Relaxed point defects in ScAlCO (P63mc)

Each is one defect in a periodic cell, named by the atoms that it adds and removes. Nearby atoms may have rearranged, and its site needn't be the most stable one. Unless it was free, the lattice is the bulk crystal's, which may come from another functional.

C in place of one Sc atom (Al18C19O18Sc17, charge +1), loosely relaxed in r2SCAN:
72
Lattice="9.7338 0 0 4.8669 8.4297 0 0 0 10.1772" pbc="T T T"
C 9.729 1.87 1.29
C 4.863 0.935 1.4
C 1.346 1.108 1.405
C 8.393 1.102 1.397
C 9.743 3.421 1.411
C 3.267 3.759 1.386
C 6.472 3.759 1.382
C 4.869 6.538 1.382
C 8.106 6.553 1.401
C 11.358 6.552 1.4
Al 4.867 2.811 2.185
Al 3.247 5.62 2.185
Al 6.489 5.621 2.185
Al 9.729 5.669 2.199
Al 8.151 8.398 2.205
Al 11.299 8.395 2.206
Al 1.752 2.886 2.261
Al 7.987 2.889 2.26
Al 4.872 8.285 2.261
O 3.212 0.016 3.965
O 6.522 0.017 3.963
O 1.655 2.829 4.019
O 4.867 2.818 3.976
O 8.082 2.826 4.016
O 3.253 5.615 3.976
O 6.481 5.614 3.977
O 9.733 5.584 3.96
O 4.865 8.397 4.017
Sc 1.627 0.946 5.103
Sc 8.119 0.946 5.104
Sc 4.875 0.959 5.08
Sc 3.26 3.758 5.104
Sc 6.487 3.756 5.105
Sc 9.74 3.751 5.103
Sc 4.873 6.554 5.104
Sc 8.107 6.555 5.078
Sc 11.373 6.555 5.078
C 3.25 1.863 6.472
C 6.481 1.863 6.471
C 9.733 1.872 6.491
C 4.866 4.682 6.517
C 8.11 4.689 6.473
C 11.353 4.691 6.471
C 6.498 7.488 6.472
C 9.733 7.491 6.488
C 12.967 7.489 6.469
Al 3.244 0 7.276
Al 6.49 0 7.277
Al 1.624 2.811 7.282
Al 4.867 2.8 7.286
Al 8.11 2.809 7.284
Al 6.497 5.625 7.286
Al 9.733 5.619 7.272
Al 12.97 5.626 7.285
Al 4.866 8.428 7.28
O 1.822 2.925 9.021
O 7.911 2.92 9.022
O 4.862 8.198 9.019
O 3.226 0.011 9.087
O 6.508 0.01 9.088
O 4.865 2.792 9.085
O 6.51 5.629 9.087
O 9.734 5.598 9.083
O 12.959 5.627 9.084
Sc 3.195 1.912 10.087
Sc 6.53 1.912 10.091
Sc 8.092 4.62 10.076
Sc 11.365 4.621 10.083
Sc 4.858 4.679 10.141
Sc 6.423 7.507 10.078
Sc 9.729 7.488 10.123
Sc 13.034 7.507 10.088

C in place of one Sc atom (Al18C19O18Sc17, charge -1), loosely relaxed in r2SCAN:
72
Lattice="9.7338 0 0 4.8669 8.4297 0 0 0 10.1772" pbc="T T T"
Sc 6.331 7.58 0.004
C 9.755 0.758 0.989
C 4.866 0.944 1.397
C 1.358 1.033 1.435
C 3.209 3.694 1.404
C 6.524 3.696 1.391
C 8.077 6.597 1.412
C 11.376 6.592 1.401
C 8.388 0.987 1.475
C 9.73 3.909 1.486
C 4.856 6.352 1.475
Al 4.864 2.802 2.18
Al 8.216 2.884 2.188
Al 11.252 2.903 2.195
Al 6.537 5.546 2.195
Al 12.92 5.537 2.189
Al 9.727 5.718 2.202
Al 8.11 8.413 2.159
Al 11.362 8.41 2.154
Al 4.79 7.978 2.437
O 3.198 0.055 3.937
O 6.533 0.05 3.934
O 4.867 2.828 3.98
O 8.113 2.83 3.992
O 11.351 2.828 3.997
O 6.491 5.604 3.991
O 12.972 5.612 3.986
O 9.732 5.698 4.003
O 4.869 8.378 4.094
Sc 1.639 0.969 5.095
Sc 4.875 0.967 5.056
Sc 8.102 0.973 5.093
Sc 3.241 3.759 5.078
Sc 6.508 3.756 5.083
Sc 9.735 3.79 5.055
Sc 8.107 6.582 5.064
Sc 11.37 6.583 5.065
Sc 4.874 6.509 5.162
C 6.511 7.491 6.431
C 12.953 7.496 6.429
C 3.243 1.878 6.458
C 6.484 1.877 6.46
C 9.73 1.888 6.478
C 4.866 4.685 6.518
C 8.111 4.704 6.463
C 11.35 4.704 6.459
C 9.732 7.522 6.481
Al 4.867 8.426 7.202
Al 3.236 0.009 7.283
Al 6.497 0.009 7.282
Al 4.864 2.809 7.28
Al 8.119 2.832 7.287
Al 11.344 2.833 7.286
Al 6.506 5.639 7.319
Al 9.732 5.64 7.261
Al 12.96 5.641 7.309
O 4.864 8.009 8.848
O 1.799 2.929 9.021
O 7.929 2.919 9.022
O 3.214 0.027 9.074
O 6.526 0.028 9.076
O 4.86 2.778 9.074
O 6.495 5.622 9.101
O 9.732 5.647 9.052
O 12.962 5.628 9.093
Sc 3.174 1.924 10.104
Sc 6.528 1.931 10.089
Sc 9.724 7.509 10.142
Sc 8.151 4.642 10.16
Sc 11.301 4.648 10.152
Sc 4.854 4.693 10.151
Sc 13.125 7.572 10.166

C in place of one Sc atom (Al18C19O18Sc17, charge -3, atomic moments summing to 1.2 μB), loosely relaxed in r2SCAN:
72
Lattice="9.7338 0 0 4.8669 8.4297 0 0 0 10.1772" pbc="T T T"
Sc 3.16 1.879 0.01
Sc 11.325 4.59 0.007
Sc 9.736 7.488 0.002
C 7.945 0.976 1.1
C 4.889 0.932 1.39
C 3.255 3.748 1.4
C 6.503 3.75 1.387
C 4.886 6.573 1.395
C 8.148 6.57 1.401
C 11.38 6.579 1.393
C 1.714 0.887 1.469
C 9.743 3.825 1.467
Al 11.272 2.751 2.141
Al 4.893 2.795 2.16
Al 8.172 2.916 2.199
Al 6.53 5.63 2.16
Al 9.755 5.646 2.197
Al 12.987 5.642 2.167
Al 8.158 8.423 2.207
Al 11.291 8.395 2.207
Al 5.09 8.371 2.279
C 8.268 0.907 2.43
O 1.641 2.807 3.968
O 4.883 2.814 3.966
O 8.113 3.026 4.017
O 3.27 5.618 3.971
O 6.51 5.616 3.961
O 9.759 5.657 3.995
O 11.2 8.346 4.003
O 8.168 8.421 4.005
O 5.125 8.29 4.077
Sc 8.164 0.939 4.71
Sc 3.255 3.746 5.032
Sc 1.683 0.95 5.104
Sc 4.885 0.951 5.093
Sc 6.513 3.768 5.091
Sc 9.769 3.772 5.069
Sc 4.916 6.539 5.115
Sc 8.139 6.563 5.066
Sc 11.377 6.556 5.084
C 6.501 1.875 6.425
C 9.755 1.879 6.44
C 12.999 7.488 6.408
C 3.268 1.873 6.464
C 4.886 4.684 6.493
C 8.136 4.7 6.465
C 11.377 4.688 6.454
C 6.534 7.484 6.496
C 9.749 7.489 6.496
Al 6.54 0.013 7.199
Al 9.729 0.019 7.236
Al 8.132 2.785 7.227
Al 1.64 2.816 7.279
Al 4.873 2.818 7.262
Al 3.257 5.616 7.268
Al 6.532 5.627 7.307
Al 9.752 5.622 7.278
Al 8.137 8.425 7.291
O 4.833 2.829 9.04
O 1.819 2.919 9.009
O 7.919 2.957 8.951
O 12.974 5.619 9.049
O 4.873 8.2 8.969
O 11.355 8.407 8.984
O 3.259 0.015 9.073
O 6.511 5.623 9.086
O 9.76 5.612 9.062
Sc 6.502 1.89 9.983
Sc 13.005 7.505 10.042
Sc 6.445 7.569 10.144
Sc 8.17 4.607 10.15
Sc 4.877 4.679 10.161

C in place of one Sc atom (Al18C19O18Sc17, charge -2, atomic moments summing to 0.6 μB), loosely relaxed in r2SCAN:
72
Lattice="9.7338 0 0 4.8669 8.4297 0 0 0 10.1772" pbc="T T T"
Sc 3.14 1.877 0.001
Sc 11.313 4.582 0.001
C 7.939 0.992 1.134
C 4.905 0.929 1.378
C 3.241 3.739 1.394
C 6.489 3.754 1.383
C 4.877 6.561 1.386
C 8.142 6.565 1.39
C 11.379 6.574 1.384
C 1.705 0.881 1.477
C 9.733 3.819 1.471
Al 11.271 2.751 2.149
Al 4.884 2.794 2.159
Al 8.142 2.965 2.216
Al 6.525 5.629 2.159
Al 9.745 5.643 2.194
Al 12.983 5.631 2.165
Al 11.226 8.34 2.217
Al 8.158 8.411 2.2
Al 5.105 8.322 2.284
C 8.271 0.915 2.403
O 1.637 2.807 3.972
O 4.891 2.813 3.961
O 8.117 3.01 4.027
O 3.273 5.626 3.966
O 6.512 5.622 3.961
O 9.765 5.671 3.992
O 8.184 8.418 3.999
O 11.27 8.38 3.995
O 5.105 8.31 4.078
Sc 8.183 0.954 4.808
Sc 3.261 3.751 5.019
Sc 1.695 0.949 5.096
Sc 4.893 0.958 5.09
Sc 6.511 3.776 5.097
Sc 9.773 3.784 5.068
Sc 4.919 6.54 5.12
Sc 8.144 6.566 5.074
Sc 11.389 6.557 5.086
C 6.509 1.877 6.434
C 9.76 1.878 6.435
C 11.38 4.69 6.447
C 13.004 7.494 6.424
C 3.272 1.874 6.454
C 4.889 4.687 6.491
C 8.137 4.701 6.475
C 6.534 7.487 6.499
C 9.76 7.496 6.493
Al 6.54 0.015 7.213
Al 9.742 0.022 7.248
Al 8.144 2.794 7.236
Al 3.274 0 7.285
Al 1.645 2.819 7.274
Al 4.869 2.821 7.254
Al 3.26 5.61 7.262
Al 6.531 5.628 7.309
Al 9.757 5.623 7.273
O 4.824 2.825 9.037
O 1.813 2.915 9.008
O 7.938 2.925 8.971
O 3.237 5.608 9.048
O 4.859 8.225 8.989
O 11.36 8.412 9.001
O 3.259 0.016 9.069
O 6.505 5.621 9.089
O 9.757 5.608 9.058
Sc 6.476 1.921 9.947
Sc 13.01 7.463 10.004
Sc 8.167 4.611 10.139
Sc 6.452 7.568 10.133
Sc 4.875 4.673 10.161
Sc 9.73 7.478 10.155

C in place of one Sc atom (Al18C19O18Sc17, charge -4, atomic moments summing to 0.6 μB), loosely relaxed in r2SCAN:
72
Lattice="9.7338 0 0 4.8669 8.4297 0 0 0 10.1772" pbc="T T T"
Sc 3.17 1.872 0.015
Sc 11.327 4.597 0.013
Sc 9.741 7.49 0.015
C 7.955 1.01 1.079
C 4.895 0.924 1.395
C 3.251 3.743 1.401
C 6.491 3.758 1.404
C 4.892 6.575 1.391
C 8.149 6.562 1.408
C 11.381 6.567 1.396
C 1.707 0.882 1.472
C 9.743 3.817 1.469
Al 11.266 2.743 2.144
Al 4.895 2.792 2.159
Al 8.167 2.839 2.173
Al 3.259 5.645 2.16
Al 6.526 5.627 2.165
Al 9.756 5.637 2.199
Al 8.158 8.419 2.205
Al 11.333 8.39 2.21
Al 5.056 8.37 2.283
C 8.246 0.878 2.467
O 1.645 2.812 3.973
O 4.874 2.818 3.966
O 8.114 3.083 4.008
O 3.273 5.614 3.965
O 6.504 5.626 3.967
O 9.761 5.66 3.996
O 11.145 8.332 4.005
O 8.166 8.426 4.003
O 5.175 8.279 4.076
Sc 8.161 0.938 4.625
Sc 3.256 3.754 5.042
Sc 1.682 0.954 5.107
Sc 4.883 0.958 5.095
Sc 6.515 3.77 5.082
Sc 9.76 3.775 5.063
Sc 4.91 6.546 5.119
Sc 8.137 6.569 5.062
Sc 11.38 6.56 5.082
C 6.495 1.882 6.421
C 9.763 1.884 6.442
C 12.998 7.487 6.408
C 3.267 1.881 6.47
C 4.885 4.687 6.497
C 8.133 4.708 6.462
C 11.377 4.691 6.46
C 6.534 7.486 6.501
C 9.751 7.492 6.496
Al 6.546 0.022 7.191
Al 9.722 0.024 7.233
Al 8.131 2.783 7.208
Al 1.638 2.821 7.286
Al 4.877 2.822 7.268
Al 3.258 5.619 7.273
Al 6.532 5.628 7.31
Al 9.748 5.624 7.279
Al 8.137 8.426 7.289
O 7.914 2.974 8.925
O 4.827 2.835 9.042
O 1.82 2.917 9.016
O 3.239 5.612 9.05
O 4.876 8.199 8.965
O 11.35 8.396 8.97
O 3.263 0.012 9.071
O 6.515 5.625 9.087
O 9.754 5.612 9.063
Sc 6.536 1.882 10.002
Sc 12.997 7.524 10.047
Sc 8.173 4.582 10.17
Sc 4.894 4.667 10.169
Sc 6.44 7.569 10.157

C in place of one Al atom (Al17C19O18Sc18, charge +1), loosely relaxed in r2SCAN:
72
Lattice="9.7338 0 0 4.8669 8.4297 0 0 0 10.1772" pbc="T T T"
Sc 8.109 4.683 0.002
Sc 11.348 4.683 0.003
Sc 9.729 7.484 0.004
C 4.869 0.939 1.405
C 3.248 3.748 1.405
C 6.488 3.747 1.404
C 9.736 3.754 1.388
C 8.118 6.555 1.389
C 11.352 6.554 1.388
C 1.381 0.796 1.576
C 8.359 0.787 1.568
C 4.862 6.84 1.564
C 0 0 2.042
Al 4.865 2.809 2.217
Al 8.17 2.794 2.224
Al 11.297 2.79 2.225
Al 9.733 5.621 2.206
Al 6.506 5.68 2.227
Al 12.963 5.685 2.227
Al 8.063 8.388 2.228
Al 11.407 8.385 2.226
O 4.865 8.428 3.711
O 4.867 2.81 3.999
O 8.117 2.832 4.002
O 11.351 2.833 4.004
O 6.51 5.614 4.004
O 9.733 5.619 3.996
O 12.957 5.614 4.005
O 8.129 8.415 4.006
O 11.34 8.414 4.004
Sc 1.62 0.94 5.014
Sc 8.127 0.94 5.014
Sc 4.874 6.575 5.013
Sc 4.874 0.944 5.098
Sc 3.251 3.754 5.098
Sc 6.497 3.753 5.099
Sc 9.74 3.762 5.114
Sc 8.127 6.559 5.115
Sc 11.353 6.559 5.115
C 3.24 1.869 6.49
C 6.492 1.87 6.49
C 9.733 1.862 6.467
C 4.866 4.684 6.488
C 8.107 4.68 6.525
C 11.358 4.679 6.523
C 6.48 7.497 6.468
C 9.733 7.495 6.523
C 12.987 7.498 6.467
Al 0.001 0.001 7.259
Al 3.23 0.011 7.29
Al 6.503 0.011 7.289
Al 1.624 2.792 7.287
Al 4.867 2.809 7.276
Al 8.11 2.792 7.288
Al 3.261 5.627 7.286
Al 6.472 5.628 7.288
Al 9.734 5.62 7.309
O 0.003 0.002 9.066
O 3.217 0.027 9.104
O 6.518 0.028 9.101
O 1.63 2.772 9.101
O 4.865 2.807 9.099
O 8.105 2.771 9.102
O 3.283 5.631 9.097
O 6.451 5.632 9.101
O 9.735 5.62 9.101
Sc 3.258 1.882 10.16
Sc 6.464 1.881 10.168
Sc 9.728 1.857 10.153
Sc 4.859 4.657 10.171
Sc 6.471 7.494 10.156
Sc 12.986 7.494 10.151

Sc in place of one O atom (Al18C18O17Sc19, charge +1, atomic moments summing to 1.6 μB), loosely relaxed in r2SCAN:
72
Lattice="9.7338 0 0 4.8669 8.4297 0 0 0 10.1772" pbc="T T T"
Sc 9.727 1.835 0.081
Sc 9.726 7.478 0.059
C 3.298 3.764 1.337
C 6.438 3.766 1.338
C 4.869 6.45 1.316
C 4.867 0.932 1.402
C 8.107 6.544 1.417
C 11.363 6.544 1.413
C 1.599 0.942 1.485
C 8.132 0.94 1.482
C 9.735 3.698 1.513
Al 1.806 2.908 2.142
Al 7.929 2.906 2.141
Al 4.866 2.803 2.191
Al 3.245 5.598 2.19
Al 6.49 5.601 2.192
Al 9.735 5.6 2.224
Al 4.864 8.115 2.228
Al 8.102 8.426 2.228
Al 11.364 8.425 2.229
Sc 9.738 1.785 3.371
O 1.737 2.849 3.976
O 4.867 2.815 3.985
O 7.997 2.837 3.976
O 3.257 5.605 3.985
O 6.474 5.603 3.987
O 9.735 5.645 4.013
O 8.166 8.415 4.018
O 11.304 8.418 4.018
Sc 4.873 0.956 5.103
Sc 3.262 3.759 5.115
Sc 6.481 3.764 5.108
Sc 4.873 6.524 5.096
Sc 8.12 6.567 5.089
Sc 11.363 6.565 5.087
Sc 1.787 0.918 5.219
Sc 7.956 0.928 5.224
Sc 9.744 3.857 5.17
C 9.731 1.864 6.408
C 3.264 1.88 6.547
C 6.463 1.874 6.549
C 4.865 4.704 6.523
C 8.109 4.693 6.526
C 11.356 4.693 6.529
C 6.494 7.489 6.501
C 9.732 7.488 6.524
C 12.967 7.489 6.504
Al 9.732 -0.001 7.277
Al 4.867 2.828 7.314
Al 8.113 2.818 7.301
Al 11.353 2.816 7.302
Al 6.497 5.628 7.295
Al 9.733 5.639 7.317
Al 12.969 5.628 7.296
Al 8.139 8.409 7.325
Al 11.325 8.406 7.328
O 9.736 0.016 9.081
O 4.866 2.779 9.095
O 8.143 2.795 9.089
O 11.326 2.793 9.091
O 6.514 5.626 9.082
O 9.733 5.614 9.11
O 12.952 5.626 9.083
O 8.11 8.413 9.109
O 11.355 8.413 9.111
Sc 3.245 1.841 10.14
Sc 6.48 1.842 10.145
Sc 4.862 4.665 10.114
Sc 8.105 4.686 10.134
Sc 11.351 4.684 10.132
Sc 6.483 7.479 10.157
Sc 12.971 7.479 10.158

Sc in place of one O atom (Al18C18O17Sc19, charge +3), loosely relaxed in r2SCAN:
72
Lattice="9.7338 0 0 4.8669 8.4297 0 0 0 10.1772" pbc="T T T"
Sc 9.729 1.837 0.072
Sc 9.73 7.478 0.075
C 3.317 3.782 1.319
C 6.415 3.785 1.316
C 4.868 6.471 1.33
C 4.867 0.938 1.404
C 8.105 6.542 1.428
C 11.364 6.543 1.422
C 1.589 0.957 1.522
C 8.144 0.955 1.523
C 9.737 3.665 1.559
Al 1.867 2.924 2.113
Al 7.865 2.929 2.111
Al 4.865 2.809 2.182
Al 3.25 5.606 2.191
Al 6.484 5.608 2.191
Al 9.735 5.596 2.242
Al 4.869 8.133 2.234
Al 8.109 8.428 2.239
Al 11.359 8.428 2.237
Sc 9.728 1.89 3.237
O 1.67 2.801 3.948
O 8.059 2.804 3.946
O 4.869 2.821 3.987
O 3.26 5.597 3.993
O 6.469 5.593 3.994
O 9.735 5.619 4.036
O 8.139 8.425 4.034
O 11.333 8.425 4.031
Sc 4.876 0.936 5.083
Sc 3.272 3.763 5.102
Sc 6.477 3.763 5.096
Sc 4.875 6.525 5.095
Sc 8.118 6.563 5.068
Sc 11.362 6.563 5.071
Sc 1.761 0.901 5.254
Sc 7.985 0.897 5.258
Sc 9.743 3.878 5.273
C 9.729 1.86 6.421
C 3.248 1.861 6.525
C 6.481 1.857 6.529
C 4.864 4.685 6.495
C 8.11 4.681 6.523
C 11.354 4.682 6.524
C 6.493 7.484 6.497
C 9.732 7.485 6.517
C 12.97 7.484 6.503
Al 1.63 2.811 7.32
Al 4.869 2.802 7.293
Al 8.102 2.812 7.32
Al 6.499 5.625 7.294
Al 12.967 5.626 7.295
Al 9.731 5.663 7.337
Al 4.868 8.415 7.294
Al 8.148 8.39 7.338
Al 11.318 8.392 7.339
O 9.736 0.018 9.093
O 4.863 2.783 9.071
O 8.139 2.796 9.104
O 11.326 2.794 9.103
O 6.512 5.635 9.077
O 9.733 5.61 9.12
O 12.952 5.632 9.077
O 8.108 8.413 9.118
O 11.359 8.414 9.119
Sc 3.267 1.847 10.115
Sc 6.455 1.848 10.119
Sc 4.86 4.676 10.098
Sc 8.096 4.703 10.119
Sc 11.363 4.7 10.12
Sc 6.486 7.477 10.154
Sc 12.969 7.475 10.157

Sc in place of one O atom (Al18C18O17Sc19, charge +5), loosely relaxed in r2SCAN:
72
Lattice="9.7338 0 0 4.8669 8.4297 0 0 0 10.1772" pbc="T T T"
Sc 9.729 7.471 0.061
C 3.317 3.777 1.321
C 6.41 3.784 1.318
C 4.867 6.454 1.313
C 4.869 0.938 1.406
C 8.102 6.544 1.412
C 11.368 6.545 1.407
C 1.555 0.949 1.64
C 8.18 0.951 1.626
C 9.738 3.664 1.571
Al 4.868 8.185 1.936
Al 7.848 2.967 2.148
Al 4.864 2.812 2.198
Al 1.877 2.957 2.152
Al 3.249 5.617 2.191
Al 6.481 5.623 2.192
Al 11.344 8.412 2.248
Al 9.734 5.609 2.251
Al 8.119 8.413 2.251
Sc 9.726 1.91 3.168
O 1.658 2.81 3.969
O 4.868 2.819 3.995
O 8.069 2.809 3.962
O 3.268 5.61 3.993
O 6.462 5.608 3.995
O 9.734 5.623 4.039
O 8.137 8.427 4.044
O 11.337 8.426 4.041
Sc 4.871 0.932 5.066
Sc 3.269 3.767 5.09
Sc 6.479 3.767 5.092
Sc 8.118 6.562 5.072
Sc 11.355 6.563 5.077
Sc 4.87 6.445 5.165
Sc 1.808 0.948 5.281
Sc 7.935 0.94 5.285
Sc 9.741 3.874 5.266
C 9.732 1.85 6.417
C 3.255 1.867 6.539
C 6.481 1.868 6.539
C 4.867 4.679 6.504
C 8.114 4.677 6.533
C 11.351 4.674 6.535
C 6.49 7.488 6.492
C 9.732 7.487 6.527
C 12.969 7.488 6.499
Al 1.635 2.816 7.327
Al 4.868 2.797 7.296
Al 8.101 2.818 7.326
Al 6.514 5.614 7.291
Al 12.953 5.614 7.29
Al 9.731 5.658 7.342
Al 4.867 8.416 7.283
Al 8.158 8.391 7.34
Al 11.306 8.393 7.344
O 9.736 0.02 9.097
O 1.595 2.76 9.127
O 4.866 2.768 9.082
O 8.141 2.764 9.126
O 6.51 5.612 9.075
O 9.735 5.597 9.132
O 12.953 5.609 9.073
O 8.105 8.429 9.127
O 11.361 8.429 9.127
Sc 3.302 1.861 10.121
Sc 6.433 1.855 10.135
Sc 4.861 4.662 10.1
Sc 8.097 4.701 10.13
Sc 11.364 4.699 10.123
Sc 6.53 7.428 10.06
Sc 12.932 7.427 10.064
Sc 9.731 1.878 10.155

Sc in place of one O atom (Al18C18O17Sc19, charge -1), loosely relaxed in r2SCAN:
72
Lattice="9.7338 0 0 4.8669 8.4297 0 0 0 10.1772" pbc="T T T"
Sc 9.722 1.837 0.082
Sc 9.719 7.474 0.06
C 3.322 3.782 1.326
C 6.413 3.784 1.327
C 4.863 6.456 1.323
C 4.859 0.928 1.411
C 8.096 6.546 1.436
C 11.353 6.548 1.428
C 8.122 0.946 1.505
C 1.592 0.958 1.527
C 9.742 3.689 1.54
Al 1.867 2.947 2.132
Al 7.864 2.921 2.115
Al 3.237 0 2.241
Al 4.864 2.805 2.178
Al 3.244 5.603 2.185
Al 6.478 5.603 2.189
Al 9.736 5.601 2.237
Al 11.35 8.424 2.233
Al 4.838 8.092 2.258
Sc 9.733 1.843 3.155
O 1.676 2.831 3.945
O 8.058 2.808 3.933
O 4.87 2.809 3.963
O 3.252 5.596 3.969
O 6.471 5.582 3.977
O 9.727 5.61 4.018
O 8.127 8.421 4.02
O 11.333 8.423 4.014
Sc 4.878 0.95 5.101
Sc 3.26 3.744 5.123
Sc 6.495 3.752 5.118
Sc 4.877 6.51 5.114
Sc 8.127 6.562 5.102
Sc 11.371 6.554 5.094
Sc 1.699 0.931 5.204
Sc 8.059 0.923 5.229
Sc 9.755 3.788 5.212
C 3.26 1.877 6.534
C 6.495 1.87 6.532
C 4.877 4.703 6.534
C 8.113 4.693 6.534
C 11.363 4.693 6.54
C 6.497 7.49 6.51
C 9.734 7.488 6.52
C 12.982 7.49 6.505
C 9.736 1.885 6.567
Al 1.627 2.817 7.325
Al 4.873 2.813 7.286
Al 8.119 2.822 7.327
Al 6.506 5.628 7.289
Al 9.736 5.635 7.307
Al 12.974 5.622 7.29
Al 4.878 8.424 7.301
Al 8.134 8.415 7.312
Al 11.333 8.406 7.309
O 1.628 2.814 9.108
O 4.873 2.781 9.061
O 8.114 2.813 9.113
O 6.522 5.635 9.067
O 9.732 5.63 9.097
O 12.958 5.64 9.068
O 4.873 8.428 9.097
O 8.116 8.417 9.099
O 11.355 8.417 9.091
Sc 3.249 1.845 10.145
Sc 6.451 1.836 10.139
Sc 4.849 4.672 10.094
Sc 8.097 4.698 10.139
Sc 11.339 4.69 10.14
Sc 6.475 7.471 10.166
Sc 12.955 7.473 10.173

Sc in place of one O atom (Al18C18O17Sc19, charge +2, atomic moments summing to 0.8 μB), loosely relaxed in r2SCAN:
72
Lattice="9.7338 0 0 4.8669 8.4297 0 0 0 10.1772" pbc="T T T"
Sc 9.724 1.833 0.076
Sc 9.724 7.48 0.064
C 3.313 3.773 1.325
C 6.432 3.773 1.332
C 4.869 6.457 1.316
C 4.865 0.931 1.409
C 8.105 6.545 1.425
C 11.363 6.545 1.42
C 1.575 0.95 1.529
C 8.142 0.941 1.5
C 9.739 3.689 1.525
Al 1.827 2.937 2.128
Al 7.919 2.914 2.122
Al 4.869 2.803 2.186
Al 3.249 5.602 2.187
Al 6.486 5.602 2.191
Al 9.735 5.601 2.233
Al 4.849 8.104 2.243
Al 8.099 8.428 2.236
Al 11.362 8.426 2.234
Sc 9.74 1.812 3.305
O 6.459 0.001 4.028
O 4.872 2.816 3.987
O 8.057 2.811 3.962
O 1.685 2.855 3.958
O 3.259 5.608 3.985
O 6.475 5.602 3.991
O 9.734 5.626 4.028
O 8.156 8.42 4.026
Sc 4.869 0.945 5.092
Sc 3.264 3.757 5.103
Sc 6.481 3.768 5.09
Sc 4.871 6.523 5.093
Sc 8.118 6.573 5.081
Sc 11.366 6.568 5.073
Sc 1.763 0.916 5.201
Sc 7.97 0.907 5.257
Sc 9.748 3.882 5.255
C 9.726 1.861 6.41
C 3.254 1.874 6.53
C 6.478 1.859 6.539
C 4.871 4.691 6.503
C 8.113 4.688 6.52
C 11.352 4.688 6.525
C 6.493 7.49 6.492
C 9.729 7.492 6.521
C 12.965 7.484 6.506
Al 1.623 2.808 7.311
Al 4.866 2.812 7.298
Al 8.109 2.817 7.312
Al 6.497 5.632 7.293
Al 12.973 5.623 7.296
Al 9.731 5.661 7.333
Al 4.872 8.421 7.283
Al 8.135 8.41 7.332
Al 11.316 8.394 7.342
O 9.737 0.013 9.083
O 4.865 2.779 9.078
O 8.142 2.796 9.095
O 11.325 2.788 9.097
O 6.519 5.63 9.076
O 9.732 5.614 9.116
O 12.951 5.621 9.078
O 8.104 8.417 9.116
O 11.352 8.413 9.12
Sc 3.258 1.846 10.137
Sc 6.471 1.844 10.141
Sc 4.866 4.668 10.1
Sc 8.105 4.692 10.136
Sc 11.35 4.69 10.129
Sc 12.964 7.473 10.147
Sc 6.487 7.475 10.154

Sc in place of one O atom (Al18C18O17Sc19, charge +4, atomic moments summing to 0.5 μB), loosely relaxed in r2SCAN:
72
Lattice="9.7338 0 0 4.8669 8.4297 0 0 0 10.1772" pbc="T T T"
Sc 9.728 1.86 0.02
Sc 9.73 7.474 0.071
C 3.319 3.781 1.322
C 6.412 3.784 1.318
C 4.868 6.459 1.321
C 4.868 0.935 1.41
C 8.105 6.541 1.421
C 11.364 6.543 1.415
C 8.163 0.947 1.563
C 1.57 0.951 1.567
C 9.737 3.659 1.569
Al 1.872 2.935 2.127
Al 7.857 2.941 2.124
Al 4.869 8.169 2.053
Al 4.865 2.809 2.19
Al 3.248 5.613 2.191
Al 6.484 5.615 2.192
Al 9.735 5.598 2.245
Al 8.111 8.419 2.244
Al 11.355 8.417 2.243
Sc 9.729 1.9 3.215
O 1.667 2.798 3.955
O 4.869 2.82 3.991
O 8.062 2.799 3.951
O 3.264 5.606 3.994
O 6.465 5.602 3.996
O 9.735 5.619 4.037
O 8.133 8.428 4.039
O 11.339 8.428 4.038
Sc 4.872 0.936 5.077
Sc 3.272 3.765 5.096
Sc 6.477 3.763 5.094
Sc 4.872 6.483 5.136
Sc 8.12 6.563 5.07
Sc 11.358 6.564 5.074
Sc 1.79 0.932 5.276
Sc 7.955 0.927 5.28
Sc 9.743 3.877 5.273
C 9.73 1.855 6.423
C 3.251 1.867 6.535
C 6.48 1.864 6.537
C 4.865 4.683 6.497
C 8.112 4.68 6.528
C 11.353 4.68 6.53
C 6.493 7.488 6.494
C 9.732 7.487 6.522
C 12.969 7.489 6.501
Al 1.631 2.815 7.325
Al 4.869 2.801 7.294
Al 8.102 2.816 7.324
Al 6.506 5.621 7.291
Al 12.962 5.622 7.291
Al 9.731 5.662 7.339
Al 4.868 8.415 7.291
Al 8.154 8.393 7.34
Al 11.311 8.394 7.343
O 9.736 0.016 9.094
O 4.864 2.776 9.076
O 8.139 2.782 9.115
O 11.328 2.779 9.116
O 6.511 5.624 9.075
O 9.733 5.604 9.125
O 12.953 5.621 9.073
O 8.107 8.42 9.123
O 11.359 8.421 9.124
Sc 3.284 1.854 10.122
Sc 6.441 1.852 10.128
Sc 4.86 4.667 10.098
Sc 8.094 4.703 10.128
Sc 11.365 4.702 10.125
Sc 6.51 7.451 10.107
Sc 12.948 7.45 10.112
